Relaxed structures from a DFT study of B on Si's site at the Lomer edge dislocation in Si (Fd-3m)

They can include metastable forms and reference structures, such as a clean host or a free molecule. Learned potentials proposed many of the starting structures, and made any amorphous part.

The defect in the dipole's cell (BSi559, charge -1), relaxed in r2SCAN:
560
Lattice="19.118 -19.3038 -1.9265 19.1181 19.3038 1.9234 0 0 15.3992" pbc="T T T"
Si 19.192 -17.247 -0.002
Si 21.211 -15.866 -0.003
Si 17.381 -15.841 -0.003
Si 15.889 -11.681 -0.003
Si 19.623 -11.74 -0.003
Si 23.466 -11.731 -0.003
Si 12.1 -11.599 -0.03
Si 25.447 -10.366 -0.003
Si 14.024 -10.322 -0.015
Si 17.777 -10.319 -0.001
Si 21.547 -10.345 -0.003
Si 8.273 -6.477 -0.002
Si 12.113 -6.477 -0.002
Si 15.823 -6.315 -0.001
Si 19.53 -6.193 -0.002
Si 23.398 -6.161 -0.002
Si 27.351 -6.027 -0.003
Si 31.273 -6.027 -0.002
Si 10.193 -5.241 -0.001
Si 6.491 -5.026 -0.001
Si 13.896 -5.026 -0.001
Si 17.575 -4.819 -0.001
Si 21.394 -4.804 -0.002
Si 25.289 -4.731 -0.003
Si 33.335 -4.731 -0.003
Si 29.312 -4.56 -0.003
Si 9.002 -1.246 -0.001
Si 11.385 -1.246 0
Si 5.407 -0.766 0
Si 14.978 -0.765 -0.002
Si 1.535 -0.709 0
Si 18.852 -0.709 -0.001
Si 22.73 -0.66 -0.003
Si 35.894 -0.66 -0.004
Si 26.682 -0.508 -0.017
Si 31.942 -0.508 -0.017
Si 29.312 4.019 1.83
Si 18.846 -18.591 1.923
Si 17.574 -14.485 1.922
Si 21.391 -14.495 1.922
Si 19.526 -13.107 1.923
Si 23.393 -13.134 1.922
Si 15.82 -12.993 1.922
Si 10.194 -9.021 1.921
Si 14.036 -9.031 1.913
Si 17.78 -8.984 1.923
Si 21.549 -8.953 1.922
Si 25.449 -8.929 1.922
Si 29.312 -8.921 1.922
Si 8.264 -7.754 1.922
Si 12.123 -7.753 1.922
Si 15.88 -7.637 1.919
Si 19.624 -7.561 1.923
Si 23.468 -7.565 1.922
Si 27.375 -7.476 1.922
Si 10.193 -3.996 1.925
Si 6.583 -3.725 1.924
Si 13.804 -3.725 1.924
Si 17.388 -3.463 1.924
Si 21.218 -3.432 1.922
Si 25.171 -3.325 1.917
Si 33.454 -3.325 1.918
Si 29.312 -3.093 1.92
Si 8.505 -2.48 1.924
Si 11.882 -2.481 1.924
Si 4.986 -2.101 1.925
Si 15.401 -2.1 1.923
Si 19.197 -2.054 1.924
Si 23.058 -2.014 1.921
Si 35.565 -2.014 1.92
Si 27.063 -1.867 1.911
Si 31.561 -1.867 1.911
Si 7.937 1.895 1.924
Si 12.45 1.895 1.924
Si 3.934 2.022 1.924
Si 16.453 2.022 1.923
Si 20.314 2.057 1.923
Si 24.116 2.105 1.921
Si 34.509 2.106 1.919
Si 27.638 2.487 1.911
Si 30.986 2.486 1.911
Si 10.193 3.111 1.924
Si 6.041 3.343 1.924
Si 14.345 3.343 1.924
Si 18.294 3.438 1.923
Si 22.125 3.461 1.922
Si 25.713 3.729 1.913
Si 32.911 3.729 1.913
Si 8.256 7.487 1.924
Si 12.131 7.486 1.924
Si 16.039 7.572 1.924
Si 19.883 7.563 1.922
Si 23.617 7.623 1.921
Si 27.406 7.705 1.894
Si 10.194 8.931 1.924
Si 14.058 8.938 1.924
Si 17.958 8.957 1.924
Si 21.728 8.985 1.923
Si 25.481 8.981 1.909
Si 29.312 9.002 1.919
Si 23.683 12.989 1.923
Si 16.108 13.142 1.924
Si 19.974 13.11 1.924
Si 18.111 14.5 1.924
Si 21.93 14.484 1.924
Si 19.194 -17.248 3.848
Si 21.212 -15.866 3.848
Si 17.384 -15.841 3.848
Si 15.889 -11.683 3.849
Si 19.625 -11.739 3.848
Si 23.467 -11.731 3.848
Si 12.118 -11.569 3.849
Si 25.447 -10.365 3.848
Si 10.194 -10.295 3.849
Si 14.04 -10.302 3.849
Si 17.778 -10.32 3.848
Si 21.548 -10.344 3.848
Si 8.273 -6.48 3.849
Si 12.114 -6.48 3.848
Si 15.817 -6.325 3.848
Si 19.53 -6.194 3.848
Si 23.399 -6.159 3.846
Si 27.351 -6.026 3.846
Si 31.273 -6.026 3.846
Si 10.193 -5.244 3.849
Si 6.492 -5.028 3.849
Si 13.895 -5.028 3.849
Si 17.57 -4.825 3.848
Si 21.393 -4.803 3.847
Si 25.291 -4.727 3.844
Si 33.333 -4.728 3.844
Si 29.312 -4.559 3.844
Si 9.002 -1.246 3.849
Si 11.384 -1.246 3.849
Si 5.409 -0.767 3.849
Si 14.977 -0.766 3.848
Si 1.537 -0.709 3.849
Si 18.85 -0.709 3.848
Si 22.727 -0.662 3.847
Si 35.897 -0.661 3.846
Si 26.671 -0.531 3.846
Si 31.954 -0.531 3.845
Si 7.544 0.543 3.849
Si 12.841 0.544 3.849
Si 3.602 0.668 3.849
Si 16.785 0.668 3.848
Si 20.66 0.712 3.848
Si 24.534 0.772 3.846
Si 34.091 0.773 3.845
Si 28.123 1.261 3.842
Si 30.501 1.261 3.843
Si 10.193 4.574 3.849
Si 6.168 4.742 3.849
Si 14.219 4.742 3.849
Si 18.114 4.809 3.848
Si 21.933 4.818 3.848
Si 25.613 5.023 3.842
Si 33.01 5.023 3.842
Si 29.312 5.217 3.808
Si 8.231 6.038 3.849
Si 12.156 6.038 3.849
Si 16.111 6.169 3.849
Si 19.98 6.196 3.848
Si 23.686 6.311 3.847
Si 27.402 6.466 3.842
Si 31.222 6.466 3.841
Si 17.956 10.349 3.849
Si 21.726 10.32 3.848
Si 25.469 10.272 3.837
Si 14.057 10.374 3.849
Si 16.038 11.738 3.849
Si 19.881 11.742 3.849
Si 23.625 11.667 3.843
Si 12.131 11.828 3.849
Si 22.117 15.84 3.85
Si 18.287 15.872 3.848
Si 20.308 17.25 3.849
Si 18.846 -18.592 5.773
Si 17.573 -14.485 5.774
Si 21.391 -14.495 5.773
Si 19.526 -13.107 5.773
Si 23.393 -13.134 5.772
Si 15.82 -12.993 5.775
Si 10.194 -9.021 5.777
Si 14.037 -9.031 5.784
Si 17.78 -8.984 5.773
Si 21.551 -8.951 5.773
Si 25.449 -8.928 5.772
Si 29.312 -8.92 5.772
Si 8.264 -7.754 5.776
Si 12.123 -7.753 5.775
Si 15.881 -7.636 5.778
Si 19.624 -7.561 5.773
Si 23.47 -7.561 5.772
Si 27.375 -7.474 5.772
Si 10.193 -3.996 5.773
Si 6.583 -3.725 5.774
Si 13.804 -3.725 5.773
Si 17.387 -3.463 5.771
Si 21.217 -3.432 5.772
Si 25.166 -3.332 5.772
Si 33.459 -3.333 5.772
Si 29.312 -3.1 5.772
Si 8.505 -2.48 5.773
Si 11.882 -2.481 5.774
Si 4.986 -2.101 5.774
Si 15.4 -2.1 5.773
Si 19.196 -2.055 5.772
Si 23.057 -2.015 5.773
Si 35.567 -2.014 5.772
Si 27.059 -1.882 5.772
Si 31.565 -1.882 5.772
Si 7.937 1.895 5.774
Si 12.449 1.895 5.774
Si 3.935 2.022 5.774
Si 16.452 2.022 5.773
Si 20.312 2.056 5.773
Si 24.111 2.103 5.773
Si 34.514 2.104 5.772
Si 27.627 2.484 5.772
Si 30.998 2.483 5.773
Si 10.193 3.111 5.774
Si 6.042 3.343 5.774
Si 14.344 3.343 5.774
Si 18.293 3.438 5.774
Si 22.122 3.462 5.773
Si 25.705 3.729 5.773
Si 32.918 3.729 5.772
Si 29.312 4.002 5.772
Si 8.257 7.487 5.774
Si 12.131 7.487 5.774
Si 16.038 7.572 5.774
Si 19.881 7.564 5.774
Si 23.616 7.621 5.773
Si 27.388 7.734 5.773
Si 10.194 8.932 5.774
Si 14.058 8.939 5.774
Si 17.957 8.959 5.774
Si 21.727 8.984 5.773
Si 25.466 9.001 5.773
Si 23.688 12.979 5.773
Si 16.107 13.144 5.772
Si 19.975 13.11 5.773
Si 18.112 14.501 5.773
Si 21.935 14.478 5.773
Si 19.192 -17.248 7.698
Si 21.211 -15.866 7.698
Si 17.381 -15.842 7.699
Si 15.889 -11.681 7.7
Si 19.623 -11.74 7.699
Si 23.467 -11.731 7.697
Si 12.101 -11.598 7.728
Si 25.447 -10.365 7.697
Si 14.024 -10.321 7.712
Si 17.777 -10.319 7.698
Si 21.547 -10.344 7.697
Si 8.273 -6.477 7.7
Si 12.113 -6.476 7.7
Si 15.823 -6.315 7.698
Si 19.531 -6.193 7.698
Si 23.4 -6.158 7.699
Si 27.352 -6.025 7.698
Si 31.273 -6.026 7.698
Si 10.193 -5.241 7.699
Si 6.491 -5.026 7.699
Si 13.896 -5.026 7.699
Si 17.575 -4.819 7.697
Si 21.394 -4.803 7.698
Si 25.291 -4.727 7.701
Si 33.333 -4.727 7.701
Si 29.312 -4.559 7.7
Si 9.002 -1.246 7.698
Si 11.385 -1.247 7.699
Si 5.409 -0.767 7.699
Si 14.977 -0.766 7.698
Si 1.537 -0.71 7.699
Si 18.85 -0.71 7.698
Si 22.727 -0.662 7.698
Si 35.898 -0.661 7.697
Si 26.671 -0.531 7.699
Si 31.954 -0.531 7.699
Si 7.545 0.543 7.699
Si 12.841 0.543 7.698
Si 3.602 0.667 7.699
Si 16.785 0.668 7.698
Si 20.659 0.712 7.698
Si 24.534 0.772 7.699
Si 34.091 0.773 7.698
Si 28.123 1.261 7.701
Si 30.501 1.261 7.702
Si 10.193 4.574 7.699
Si 6.168 4.742 7.699
Si 14.219 4.742 7.699
Si 18.114 4.809 7.699
Si 21.933 4.817 7.699
Si 25.613 5.023 7.703
Si 33.01 5.023 7.702
Si 29.312 5.217 7.737
Si 8.231 6.038 7.699
Si 12.156 6.038 7.699
Si 16.111 6.169 7.699
Si 19.98 6.196 7.699
Si 23.686 6.311 7.699
Si 27.402 6.466 7.703
Si 31.222 6.466 7.703
Si 21.725 10.32 7.698
Si 25.469 10.272 7.708
Si 14.057 10.376 7.699
Si 17.955 10.351 7.699
Si 16.036 11.742 7.699
Si 19.881 11.742 7.698
Si 23.625 11.667 7.702
Si 12.13 11.829 7.699
Si 22.118 15.84 7.697
Si 18.288 15.872 7.698
Si 20.309 17.249 7.697
Si 18.842 -18.592 9.624
Si 17.569 -14.486 9.625
Si 21.389 -14.495 9.623
Si 19.524 -13.109 9.624
Si 23.392 -13.135 9.622
Si 15.819 -12.991 9.623
Si 10.194 -9.021 9.628
Si 14.045 -9.018 9.624
Si 17.781 -8.983 9.623
Si 21.551 -8.953 9.622
Si 25.449 -8.929 9.622
Si 29.312 -8.921 9.622
Si 8.264 -7.753 9.625
Si 12.123 -7.752 9.624
Si 15.887 -7.628 9.622
Si 19.625 -7.561 9.622
Si 23.468 -7.564 9.622
Si 27.375 -7.476 9.622
Si 10.193 -3.994 9.624
Si 6.582 -3.724 9.624
Si 13.805 -3.724 9.623
Si 17.389 -3.461 9.623
Si 21.218 -3.432 9.623
Si 25.171 -3.325 9.627
Si 33.454 -3.325 9.627
Si 29.312 -3.093 9.625
Si 8.505 -2.479 9.623
Si 11.882 -2.48 9.624
Si 4.985 -2.1 9.624
Si 15.401 -2.099 9.623
Si 19.198 -2.053 9.623
Si 23.058 -2.014 9.624
Si 35.565 -2.014 9.623
Si 27.063 -1.867 9.634
Si 31.561 -1.867 9.634
Si 7.937 1.895 9.624
Si 12.45 1.895 9.623
Si 3.934 2.022 9.624
Si 16.453 2.022 9.623
Si 20.314 2.056 9.623
Si 24.116 2.105 9.625
Si 34.509 2.106 9.624
Si 27.638 2.487 9.632
Si 30.986 2.486 9.634
Si 10.193 3.111 9.624
Si 6.041 3.343 9.624
Si 14.345 3.342 9.624
Si 18.294 3.437 9.624
Si 22.125 3.461 9.624
Si 25.713 3.728 9.632
Si 32.911 3.729 9.631
Si 8.256 7.487 9.624
Si 12.131 7.487 9.624
Si 16.038 7.572 9.624
Si 19.883 7.563 9.624
Si 23.617 7.623 9.624
Si 10.194 8.931 9.624
Si 14.058 8.938 9.624
Si 17.958 8.958 9.624
Si 21.728 8.985 9.622
Si 25.481 8.981 9.636
Si 29.312 9.002 9.625
Si 23.682 12.989 9.622
Si 16.106 13.145 9.625
Si 19.974 13.11 9.623
Si 18.111 14.501 9.624
Si 21.929 14.484 9.623
Si 29.312 4.019 9.715
Si 27.406 7.705 9.652
Si 19.173 -17.244 11.548
Si 21.2 -15.867 11.547
Si 17.354 -15.843 11.548
Si 15.892 -11.679 11.548
Si 19.625 -11.739 11.547
Si 23.468 -11.731 11.547
Si 12.126 -11.577 11.548
Si 25.448 -10.365 11.547
Si 14.041 -10.302 11.548
Si 17.78 -10.319 11.548
Si 21.549 -10.345 11.547
Si 8.273 -6.476 11.549
Si 12.113 -6.476 11.548
Si 15.822 -6.315 11.548
Si 19.53 -6.193 11.547
Si 23.398 -6.161 11.547
Si 27.351 -6.026 11.547
Si 31.273 -6.027 11.547
Si 10.193 -5.241 11.549
Si 6.491 -5.026 11.549
Si 13.896 -5.026 11.548
Si 17.574 -4.819 11.548
Si 21.394 -4.804 11.547
Si 25.289 -4.731 11.547
Si 33.335 -4.731 11.548
Si 29.312 -4.56 11.548
Si 9.002 -1.245 11.548
Si 11.385 -1.245 11.549
Si 5.407 -0.766 11.549
Si 14.979 -0.765 11.548
Si 1.534 -0.708 11.55
Si 18.853 -0.708 11.549
Si 22.73 -0.66 11.549
Si 35.894 -0.66 11.548
Si 7.543 0.544 11.549
Si 12.842 0.544 11.549
Si 3.6 0.668 11.549
Si 16.787 0.668 11.548
Si 20.664 0.712 11.548
Si 24.54 0.77 11.55
Si 34.085 0.771 11.548
Si 10.193 4.574 11.549
Si 6.167 4.742 11.549
Si 14.22 4.741 11.549
Si 18.116 4.809 11.549
Si 8.23 6.038 11.549
Si 12.156 6.037 11.549
Si 16.112 6.168 11.549
Si 19.982 6.194 11.549
Si 23.686 6.313 11.547
Si 17.955 10.35 11.548
Si 21.724 10.321 11.547
Si 25.461 10.285 11.549
Si 14.057 10.375 11.549
Si 16.037 11.739 11.549
Si 19.879 11.743 11.548
Si 23.618 11.675 11.546
Si 12.13 11.828 11.549
Si 22.116 15.842 11.548
Si 18.287 15.872 11.549
Si 20.307 17.251 11.548
Si 26.682 -0.508 11.562
Si 31.942 -0.508 11.562
Si 28.125 1.296 11.584
Si 30.499 1.296 11.585
Si 21.937 4.817 11.55
Si 25.615 5.033 11.557
Si 33.008 5.033 11.557
Si 27.453 6.412 11.575
Si 31.17 6.413 11.574
Si 29.312 5.069 11.792
Si 18.842 -18.592 13.473
Si 17.568 -14.486 13.47
Si 21.389 -14.495 13.472
Si 19.524 -13.109 13.471
Si 23.392 -13.135 13.471
Si 15.818 -12.991 13.473
Si 10.193 -9.021 13.469
Si 14.044 -9.019 13.472
Si 17.781 -8.983 13.473
Si 21.551 -8.953 13.472
Si 25.449 -8.929 13.472
Si 29.312 -8.921 13.472
Si 8.264 -7.753 13.473
Si 12.122 -7.753 13.472
Si 15.887 -7.629 13.474
Si 19.625 -7.561 13.472
Si 23.468 -7.564 13.472
Si 27.375 -7.476 13.472
Si 10.193 -3.995 13.473
Si 6.583 -3.724 13.474
Si 13.805 -3.724 13.473
Si 17.388 -3.462 13.473
Si 21.217 -3.433 13.472
Si 25.167 -3.332 13.472
Si 33.458 -3.332 13.472
Si 29.312 -3.097 13.472
Si 8.505 -2.479 13.473
Si 11.882 -2.48 13.474
Si 4.985 -2.101 13.474
Si 15.401 -2.1 13.473
Si 19.197 -2.054 13.473
Si 23.057 -2.016 13.473
Si 35.566 -2.015 13.472
Si 27.058 -1.88 13.472
Si 31.566 -1.88 13.472
Si 7.935 1.895 13.474
Si 12.452 1.895 13.474
Si 3.927 2.023 13.474
Si 16.46 2.023 13.473
Si 20.333 2.059 13.473
Si 24.156 2.108 13.473
Si 34.469 2.109 13.471
Si 27.808 2.677 13.471
Si 30.816 2.676 13.472
Si 10.193 3.111 13.473
Si 6.038 3.343 13.473
Si 14.349 3.343 13.474
Si 18.305 3.437 13.473
Si 22.152 3.46 13.473
Si 25.762 3.726 13.472
Si 32.861 3.725 13.472
B 29.312 3.97 13.472
Si 8.257 7.487 13.473
Si 12.131 7.487 13.473
Si 16.037 7.572 13.474
Si 19.881 7.564 13.473
Si 23.613 7.625 13.472
Si 27.38 7.726 13.472
Si 10.194 8.931 13.473
Si 14.057 8.938 13.474
Si 17.956 8.958 13.473
Si 21.725 8.985 13.473
Si 25.465 9.001 13.472
Si 29.312 8.995 13.472
Si 23.683 12.988 13.472
Si 16.108 13.142 13.473
Si 19.974 13.11 13.473
Si 18.111 14.5 13.473
Si 21.93 14.484 13.473
Si 29.312 5.069 15.152
Si 7.544 0.543 15.399
Si 12.842 0.543 15.398
Si 3.6 0.667 15.399
Si 16.787 0.668 15.398
Si 20.663 0.711 15.397
Si 24.54 0.77 15.396
Si 34.085 0.771 15.395
Si 28.125 1.296 15.358
Si 30.499 1.296 15.359
Si 10.193 4.574 15.398
Si 6.167 4.742 15.398
Si 14.22 4.742 15.398
Si 18.116 4.809 15.398
Si 21.937 4.817 15.396
Si 25.616 5.033 15.387
Si 33.008 5.033 15.387
Si 8.23 6.037 15.398
Si 12.156 6.037 15.398
Si 16.112 6.168 15.398
Si 19.982 6.194 15.397
Si 23.686 6.313 15.397
Si 27.453 6.412 15.37
Si 31.17 6.413 15.369
Si 17.955 10.35 15.398
Si 21.724 10.321 15.398
Si 25.461 10.284 15.396
Si 14.057 10.374 15.398
Si 16.037 11.739 15.399
Si 19.88 11.742 15.398
Si 23.618 11.675 15.398
Si 12.13 11.828 15.398
Si 22.116 15.841 15.398
Si 18.288 15.871 15.398
Si 20.307 17.25 15.398
